Relaxed surfaces of PtInTe (Pbca)

Miller indices refer to the conventional cell with roughly a = 6.8 Å, b = 6.8 Å, c = 11.8 Å. A slab's termination, or an adsorbate's site, needn't be the most stable one. Unless it was free, the lattice is the bulk crystal's, which may come from another functional.

A (211) slab (32 In, 32 Pt and 32 Te atoms), relaxed in r2SCAN+rVV10:
96
Lattice="13.6487 0 0 6.7956 13.6121 0 0 0 26.1465" pbc="T T F"
Pt 10.131 7.497 7.491
In 18.203 12.806 7.999
In 16.718 8.9 8.05
Te 6.442 0.35 8.151
Te 13.862 0.543 8.167
Pt 3.208 6.183 8.201
Pt 15.767 13.595 8.221
Te 8.486 3.492 8.263
Te 15.437 3.985 8.313
Te 12.089 6.316 8.57
Pt 8.626 12.066 8.638
In 5.02 4.185 8.741
Te 5.709 6.923 8.689
In 10.096 9.797 8.677
In 3.44 0.52 8.824
Te 13.46 9.821 8.836
Te 6.877 10.066 8.784
Pt 11.686 11.893 8.92
In 8.657 6.246 9.222
Pt 17.991 10.704 9.547
Pt 10.789 4.297 9.584
In 10.409 1.627 9.694
Pt 6.593 2.459 9.976
In 15.475 11.661 10.01
In 15.24 6.981 10.107
Pt 3.409 2.716 10.194
In 13.353 3.933 10.519
Pt 12.86 1.253 10.659
Pt 12.811 7.877 10.716
In 8.563 12.04 11.241
Te 17.232 8.872 11.349
Te 10.258 8.663 11.381
Te 18.84 12.379 11.426
Pt 5.344 6.79 11.486
Te 11.956 12.187 11.522
In 6.824 4.549 11.586
In 6.899 8.987 11.566
Te 1.691 1.305 11.683
Te 8.338 1.158 11.764
Te 3.388 4.87 11.829
Pt 8.384 6.723 11.813
In 5.042 1.506 12.011
Te 10.089 4.653 12.105
Pt 14.481 5.664 12.301
In 13.833 9.59 12.447
Pt 14.506 12.204 12.449
Pt 10.154 10.856 13.039
In 11.805 1.797 13.069
In 12.095 6.594 13.078
Pt 6.892 11.146 13.108
Pt 16.189 9.798 13.698
In 16.862 12.412 13.7
Pt 9.419 2.727 13.846
Te 13.811 3.737 14.042
In 5.209 6.884 14.135
Pt 1.866 1.667 14.334
Te 6.863 3.52 14.318
Te 15.562 7.232 14.382
Te 8.56 7.085 14.464
In 3.427 3.841 14.56
Te 5.091 9.815 14.625
In 10.147 13.016 14.58
Pt 4.907 1.6 14.66
Te 11.855 9.624 14.72
Te 13.463 13.13 14.798
Te 6.788 13.339 14.766
In 8.483 9.962 14.905
Pt 11.089 0.513 15.43
Pt 11.04 7.137 15.488
In 10.546 4.458 15.628
In 8.659 1.41 16.04
Pt 6.842 5.674 15.952
In 15.221 10.342 16.136
Pt 3.658 5.931 16.171
In 13.491 6.763 16.453
Pt 13.111 4.093 16.563
Pt 12.704 11.298 16.6
In 1.594 2.144 16.924
Pt 5.361 10.109 17.226
In 6.811 7.87 17.322
Te 17.236 12.181 17.31
In 5.231 4.205 17.406
Te 10.169 11.936 17.363
Te 4.542 1.467 17.457
Pt 8.42 9.936 17.508
In 6.95 12.205 17.47
Te 11.811 2.074 17.576
Te 8.463 4.406 17.833
Pt 7.043 2.207 17.946
Te 15.413 4.898 17.884
Pt 14.928 8.408 17.925
Te 10.038 7.847 17.979
Te 17.457 8.04 17.996
In 12.493 9.197 18.148
In 13.977 13.102 18.096
Pt 13.768 0.893 18.655
